Relaxed structures: Fm-3m Pb(111) on R-3m Bi2Se3(0001)

4 cells of Pb(111) on 3 of Bi2Se3(0001), with [1-10] along [10-10]; the film is strained by +2.4% and +2.4% in the plane and −2.7% along its normal. The learned potential PET-MAD placed the film on the substrate, for up to three pairs of terminations. DFT then relaxed up to 6 Å on each side of the interface, with the rest of the substrate held and the rest of the film rigid, and the same atoms of each slab alone.

The interface (Bi18Pb20Se27), relaxed in r2SCAN+rVV10:
65
Lattice="0 7.1838 0 -6.2213 -3.5919 0 0 0 53.76" pbc="T T F"
Se -6.213 -3.585 6.651
Se -4.139 0.007 6.651
Se -2.066 3.599 6.651
Bi -4.141 -2.388 8.19
Bi -6.215 1.204 8.19
Bi -2.067 1.204 8.19
Se -6.216 -1.194 10.127
Se -2.069 -1.194 10.127
Se -4.143 2.398 10.127
Bi -4.148 0 12.046
Bi 0 0 12.046
Bi -2.074 3.592 12.046
Se -4.148 -2.395 13.604
Se -2.074 1.197 13.604
Se 0 4.789 13.604
Se -2.074 -1.197 16.351
Se -4.148 2.395 16.351
Se 0 2.395 16.351
Bi -4.148 0 17.91
Bi 0 0 17.91
Bi -2.074 3.592 17.91
Se -4.148 -2.395 19.845
Se -2.074 1.197 19.845
Se 0 4.789 19.845
Bi -2.074 -1.197 21.781
Bi -4.148 2.395 21.781
Bi 0 2.395 21.781
Se -4.148 0 23.34
Se 0 0 23.34
Se -2.074 3.592 23.34
Se -4.148 -2.395 26.086
Se -2.074 1.197 26.086
Se 0 4.789 26.086
Bi -2.074 -1.197 27.645
Bi -4.148 2.395 27.645
Bi 0 2.395 27.645
Se -4.148 -0.001 29.6
Se -0.003 -0.001 29.596
Se -2.075 3.593 29.598
Bi -6.218 1.187 31.479
Bi -2.076 1.201 31.478
Bi -4.148 4.788 31.486
Se -2.067 -1.191 33.06
Se -4.161 2.398 33.073
Se -0.007 2.386 33.075
Pb -3.063 -1.693 36.14
Pb -6.091 0.153 36.145
Pb -2.916 1.839 36.133
Pb -6.086 3.669 36.083
Pb -5.023 1.935 38.744
Pb -5.11 -1.716 38.757
Pb -1.922 0.058 38.762
Pb -1.948 3.696 38.763
Pb -3.971 0.18 41.533
Pb -0.861 1.976 41.533
Pb -3.971 3.772 41.533
Pb -0.861 5.568 41.533
Pb -6.047 -3.414 44.393
Pb -2.937 -1.618 44.393
Pb -6.047 0.178 44.393
Pb -2.937 1.974 44.393
Pb -5.007 -1.619 47.069
Pb -1.897 0.177 47.069
Pb -5.007 1.973 47.069
Pb -1.897 3.769 47.069

The strained slab of Fm-3m Pb(111) alone (Pb20), relaxed in r2SCAN+rVV10:
20
Lattice="0 7.1838 0 -6.2213 -3.5919 0 0 0 25.6" pbc="T T F"
Pb -6.122 0.031 7.425
Pb -3.007 1.823 7.425
Pb -6.119 3.618 7.425
Pb -3.011 5.415 7.425
Pb -5.085 -1.771 9.992
Pb -1.973 0.022 9.992
Pb -5.081 1.821 9.993
Pb -1.973 3.616 9.993
Pb -3.997 0.095 12.789
Pb -0.886 1.891 12.789
Pb -3.997 3.687 12.789
Pb -0.886 5.483 12.789
Pb -6.072 -3.499 15.65
Pb -2.962 -1.703 15.65
Pb -6.072 0.093 15.65
Pb -2.962 1.889 15.65
Pb -5.032 -1.704 18.326
Pb -1.922 0.092 18.326
Pb -5.032 1.888 18.326
Pb -1.922 3.684 18.326
